Relaxed surfaces of Nb5Te2Tl2 (I4/mmm)

Miller indices refer to the conventional cell with roughly a = 3.4 Å, c = 34.0 Å. A slab's termination, or an adsorbate's site, needn't be the most stable one. Unless it was free, the lattice is the bulk crystal's, which may come from another functional.

A (001) slab (5 Nb, 2 Te and 2 Tl atoms), relaxed in PBEsol with the first 4 atoms held:
9
Lattice="3.414 0 0 0 3.414 0 0 0 29.0945" pbc="T T F"
Te 0 0 12.46
Nb 1.707 1.707 13.959
Nb 0 0 15.512
Nb 1.707 1.707 17.082
Tl 0 0 7.299
Tl 1.707 1.707 9.722
Nb 0 0 18.65
Nb 1.707 1.707 20.187
Te 0 0 21.69

A (110) slab (25 Nb, 10 Te and 10 Tl atoms), relaxed in PBEsol:
45
Lattice="4.8281 0 0 -2.4141 16.9725 0 0 0 24.4363" pbc="T T F"
Te 2.414 4.14 6.735
Te 0 12.832 6.735
Tl 0 6.683 7.196
Tl 2.414 10.289 7.196
Nb 2.414 1.476 7.697
Nb 0 2.972 7.67
Nb 2.414 14.001 7.67
Nb 0 15.496 7.697
Nb 0 0 7.844
Tl 2.414 7.392 9.646
Tl 0 9.581 9.646
Nb 2.414 3.304 9.689
Nb 0 13.668 9.689
Te 0 4.803 9.759
Te 2.414 12.169 9.759
Nb 2.414 0 9.999
Nb 0 1.632 9.973
Nb 2.414 15.34 9.973
Nb 0 0 12.218
Nb 2.414 1.676 12.218
Nb 0 3.301 12.218
Te 2.414 4.703 12.218
Tl 0 7.375 12.218
Tl 2.414 9.597 12.218
Te 0 12.27 12.218
Nb 2.414 13.672 12.218
Nb 0 15.297 12.218
Nb 2.414 0 14.438
Nb 0 1.632 14.464
Nb 2.414 15.34 14.464
Nb 2.414 3.304 14.747
Te 0 4.803 14.678
Te 2.414 12.169 14.678
Nb 0 13.668 14.747
Tl 2.414 7.392 14.79
Tl 0 9.581 14.79
Nb 0 0 16.592
Nb 2.414 1.476 16.739
Nb 0 15.496 16.739
Nb 0 2.972 16.767
Nb 2.414 14.001 16.767
Tl 0 6.683 17.24
Tl 2.414 10.289 17.24
Te 2.414 4.14 17.701
Te 0 12.832 17.701

A (114) slab (25 Nb, 10 Te and 10 Tl atoms), relaxed in PBEsol with the first 17 atoms held:
45
Lattice="4.8281 0 0 2.4141 17.6459 0 0 0 26.5973" pbc="T T F"
Tl 2.414 8.001 11.307
Nb 2.414 17.175 11.406
Nb 2.414 1.022 11.831
Te 4.828 10.558 12.034
Te 4.828 2.465 12.241
Nb 2.414 12 12.444
Nb 4.828 13.493 12.869
Tl 2.414 5.021 12.969
Nb 2.414 15.004 13.299
Tl 4.828 7.341 13.629
Nb 4.828 16.514 13.728
Nb 4.828 0.362 14.153
Te 2.414 9.897 14.356
Te 2.414 1.804 14.563
Nb 4.828 11.34 14.766
Nb 2.414 12.833 15.191
Tl 4.828 4.361 15.291
Te 4.828 12.417 6.932
Nb 2.414 13.366 8.048
Nb 4.828 14.795 8.467
Tl 2.414 6.026 8.668
Tl 4.828 8.913 8.833
Nb 2.414 16.186 8.952
Nb 2.414 0.016 9.236
Te 2.414 2.839 9.179
Nb 4.828 1.454 9.644
Te 2.414 11.1 9.652
Nb 4.828 12.541 9.959
Nb 2.414 14.07 10.626
Tl 4.828 5.604 10.815
Nb 4.828 15.585 11.082
Nb 4.828 14.423 15.515
Tl 2.414 6.757 15.783
Nb 2.414 15.938 15.971
Nb 4.828 17.466 16.638
Te 4.828 1.261 16.945
Nb 2.414 10.908 16.953
Te 4.828 9.523 17.418
Nb 4.828 12.346 17.362
Nb 2.414 13.821 17.645
Tl 2.414 3.448 17.764
Tl 4.828 6.336 17.93
Nb 4.828 15.213 18.13
Nb 2.414 16.641 18.55
Te 4.828 17.591 19.665

A (116) slab (25 Nb, 10 Te and 10 Tl atoms), relaxed in PBEsol with the first 19 atoms held:
45
Lattice="4.8281 0 0 0 18.4531 0 0 0 27.2899" pbc="T T F"
Nb 0 14.663 11.425
Te 0 9.464 11.831
Nb 2.414 16.108 12.041
Tl 2.414 3.854 12.062
Nb 2.414 10.844 12.419
Nb 0 17.536 12.65
Tl 0 6.072 13.008
Nb 0 12.272 13.029
Te 2.414 0.462 13.239
Nb 2.414 13.716 13.645
Te 2.414 8.517 14.051
Tl 0 2.907 14.282
Nb 0 15.16 14.261
Nb 0 9.896 14.64
Nb 2.414 16.588 14.871
Tl 2.414 5.125 15.228
Nb 2.414 11.324 15.249
Te 0 17.968 15.459
Nb 0 12.768 15.865
Te 0 12.037 6.952
Nb 2.414 12.79 8.2
Nb 0 14.155 8.779
Te 2.414 10.334 9.519
Nb 2.414 15.477 9.453
Nb 0 16.921 9.918
Tl 0 4.465 9.985
Nb 0 11.723 10.039
Te 0 1.267 10.282
Nb 2.414 18.265 10.535
Nb 2.414 13.148 10.846
Tl 2.414 7.099 10.86
Tl 2.414 1.865 16.282
Nb 2.414 14.27 16.421
Nb 2.414 9.133 16.747
Te 0 7.681 17.006
Nb 0 15.714 17.266
Tl 0 4.128 17.394
Nb 0 10.485 17.363
Te 2.414 17.096 17.737
Nb 2.414 11.942 17.83
Nb 0 13.266 18.498
Nb 2.414 14.643 19.045
Tl 0 0.275 19.258
Tl 2.414 2.542 19.286
Te 0 15.481 20.285

A (116) slab (40 Nb, 16 Te and 16 Tl atoms), relaxed in PBEsol with the first 18 atoms held:
72
Lattice="4.8281 0 0 0 18.4531 0 0 0 33.951" pbc="T T F"
Nb 2.414 16.588 14.871
Tl 2.414 5.125 15.228
Nb 2.414 11.324 15.249
Te 0 17.968 15.459
Nb 0 12.768 15.865
Te 0 7.569 16.272
Tl 2.414 1.959 16.502
Nb 2.414 14.213 16.482
Nb 2.414 8.949 16.86
Nb 0 15.641 17.091
Tl 0 4.177 17.449
Nb 0 10.377 17.469
Te 2.414 17.02 17.679
Nb 2.414 11.821 18.086
Te 2.414 6.622 18.492
Tl 0 1.012 18.723
Nb 0 13.265 18.702
Nb 0 8.001 19.08
Te 0 12.11 6.953
Nb 2.414 12.803 8.233
Nb 0 14.121 8.904
Te 2.414 10.288 9.432
Nb 2.414 15.413 9.613
Tl 0 4.437 10.033
Nb 0 11.667 10.006
Nb 0 16.833 10.052
Te 0 1.201 10.24
Nb 2.414 18.193 10.59
Nb 2.414 13.076 10.919
Tl 2.414 7.079 10.966
Nb 0 14.54 11.607
Te 0 9.413 11.757
Tl 2.414 3.806 12.09
Nb 2.414 16.036 12.204
Nb 2.414 10.742 12.306
Nb 0 17.676 12.604
Nb 0 12.186 13.02
Tl 0 5.952 13.11
Te 2.414 0.582 13.214
Nb 2.414 13.642 13.695
Te 2.414 8.508 14.049
Tl 0 2.861 14.184
Nb 0 15.142 14.298
Nb 0 9.889 14.587
Nb 2.414 14.702 19.357
Nb 2.414 9.452 19.657
Tl 2.414 3.335 19.839
Te 0 16.084 19.887
Nb 0 10.952 20.259
Te 0 5.568 20.712
Tl 2.414 0.305 20.903
Nb 2.414 12.414 20.928
Nb 2.414 6.915 21.355
Nb 0 13.872 21.643
Nb 0 8.557 21.753
Te 2.414 15.207 22.173
Tl 0 2.495 22.313
Nb 2.414 10.052 22.35
Tl 0 17.517 22.845
Nb 0 11.518 23.01
Nb 0 6.371 23.353
Te 2.414 4.929 23.713
Nb 2.414 7.751 23.898
Nb 2.414 12.955 23.947
Tl 2.414 1.044 24.139
Nb 0 9.183 24.338
Te 0 14.329 24.482
Nb 2.414 10.482 25.042
Nb 0 11.818 25.669
Tl 0 18.215 25.916
Tl 2.414 15.971 26.035
Te 2.414 12.596 26.94

A (116) slab (25 Nb, 10 Te and 10 Tl atoms), relaxed in PBEsol with the first 19 atoms held:
45
Lattice="4.8281 0 0 0 18.4531 0 0 0 27.2899" pbc="T T F"
Nb 0 14.663 11.425
Te 0 9.464 11.831
Nb 2.414 16.108 12.041
Tl 2.414 3.854 12.062
Nb 2.414 10.844 12.419
Nb 0 17.536 12.65
Tl 0 6.072 13.008
Nb 0 12.272 13.029
Te 2.414 0.462 13.239
Nb 2.414 13.716 13.645
Te 2.414 8.517 14.051
Tl 0 2.907 14.282
Nb 0 15.16 14.261
Nb 0 9.896 14.64
Nb 2.414 16.588 14.871
Tl 2.414 5.125 15.228
Nb 2.414 11.324 15.249
Te 0 17.968 15.459
Nb 0 12.768 15.865
Te 0 11.986 6.997
Nb 2.414 12.798 8.221
Tl 0 8.221 8.761
Nb 0 14.172 8.785
Te 2.414 10.356 9.541
Nb 2.414 15.496 9.464
Tl 0 4.642 9.846
Nb 0 16.95 9.929
Nb 0 11.73 10.022
Te 0 1.305 10.262
Nb 2.414 18.301 10.545
Tl 2.414 6.825 10.763
Nb 2.414 13.161 10.859
Nb 2.414 14.271 16.431
Tl 2.414 2.154 16.526
Nb 2.414 9.131 16.745
Te 0 7.674 17.028
Nb 0 15.702 17.268
Tl 0 4.337 17.444
Nb 0 10.482 17.36
Te 2.414 17.076 17.749
Nb 2.414 11.936 17.826
Tl 0 0.758 18.528
Nb 0 13.26 18.504
Nb 2.414 14.634 19.069
Te 0 15.445 20.292

A (116) slab (40 Nb, 16 Te and 16 Tl atoms), relaxed in PBEsol with the first 18 atoms held:
72
Lattice="4.8281 0 0 0 18.4531 0 0 0 33.951" pbc="T T F"
Nb 2.414 16.588 14.871
Tl 2.414 5.125 15.228
Nb 2.414 11.324 15.249
Te 0 17.968 15.459
Nb 0 12.768 15.865
Te 0 7.569 16.272
Tl 2.414 1.959 16.502
Nb 2.414 14.213 16.482
Nb 2.414 8.949 16.86
Nb 0 15.641 17.091
Tl 0 4.177 17.449
Nb 0 10.377 17.469
Te 2.414 17.02 17.679
Nb 2.414 11.821 18.086
Te 2.414 6.622 18.492
Tl 0 1.012 18.723
Nb 0 13.265 18.702
Nb 0 8.001 19.08
Te 0 12.055 6.992
Nb 2.414 12.788 8.253
Tl 0 8.012 8.866
Nb 0 14.116 8.91
Te 2.414 10.29 9.46
Nb 2.414 15.419 9.614
Tl 0 4.548 9.837
Nb 0 11.658 10.013
Nb 0 16.843 10.046
Te 0 1.218 10.258
Nb 2.414 18.208 10.603
Tl 2.414 6.743 10.874
Nb 2.414 13.089 10.93
Nb 0 14.553 11.609
Te 0 9.402 11.802
Tl 2.414 3.705 11.974
Nb 2.414 16.044 12.201
Nb 2.414 10.757 12.313
Nb 0 17.69 12.603
Tl 0 5.928 13.022
Nb 0 12.194 13.025
Te 2.414 0.581 13.238
Nb 2.414 13.648 13.694
Te 2.414 8.505 14.047
Tl 0 2.857 14.147
Nb 0 15.149 14.294
Nb 0 9.888 14.599
Nb 2.414 14.701 19.352
Nb 2.414 9.44 19.657
Tl 2.414 3.28 19.804
Te 0 16.084 19.904
Nb 0 10.941 20.257
Te 0 5.555 20.713
Tl 2.414 0.209 20.929
Nb 2.414 12.395 20.926
Nb 2.414 6.899 21.348
Nb 0 13.833 21.638
Nb 0 8.545 21.75
Tl 0 2.431 21.977
Te 2.414 15.187 22.149
Nb 2.414 10.037 22.342
Nb 0 11.5 23.021
Tl 0 17.846 23.077
Nb 0 6.382 23.348
Te 2.414 4.918 23.693
Nb 2.414 7.746 23.905
Nb 2.414 12.931 23.938
Tl 2.414 1.589 24.114
Nb 0 9.171 24.337
Te 0 14.3 24.491
Nb 2.414 10.474 25.041
Tl 2.414 16.578 25.085
Nb 0 11.802 25.698
Te 2.414 12.534 26.959

A (112) slab (25 Nb, 10 Te and 10 Tl atoms), relaxed in PBEsol with the first 16 atoms held:
45
Lattice="4.8281 0 0 0 17.1434 0 0 0 26.3558" pbc="T T F"
Nb 0 16.463 11.145
Nb 2.414 0.875 11.366
Nb 0 2.412 11.585
Te 2.414 3.897 11.796
Tl 0 6.528 12.17
Tl 2.414 8.916 12.51
Te 0 11.547 12.884
Nb 2.414 13.032 13.095
Nb 0 14.569 13.314
Nb 2.414 16.124 13.535
Nb 0 0.535 13.756
Nb 2.414 2.072 13.975
Te 0 3.557 14.186
Tl 2.414 6.188 14.56
Tl 0 8.576 14.9
Te 2.414 11.207 15.274
Te 0 12.698 7.531
Tl 0 6.965 7.791
Tl 2.414 10.023 7.786
Nb 2.414 13.785 8.545
Te 0 3.874 8.693
Nb 0 15.27 8.719
Nb 2.414 16.727 9.027
Nb 0 1.091 9.121
Nb 2.414 2.569 9.352
Tl 2.414 6.827 9.936
Tl 0 9.26 10.182
Te 2.414 11.779 10.464
Nb 0 13.263 10.549
Nb 2.414 14.858 10.984
Nb 0 12.589 15.6
Nb 2.414 14.25 15.59
Nb 0 15.829 15.78
Nb 2.414 0.266 16.028
Nb 0 1.891 16.51
Te 2.414 3.343 16.626
Tl 0 5.606 17.066
Tl 2.414 8.844 17.457
Nb 2.414 12.576 17.673
Nb 0 14.042 17.868
Nb 2.414 15.534 17.936
Nb 0 16.979 18.263
Te 0 11.248 18.373
Nb 2.414 1.302 18.497
Te 0 2.381 19.494
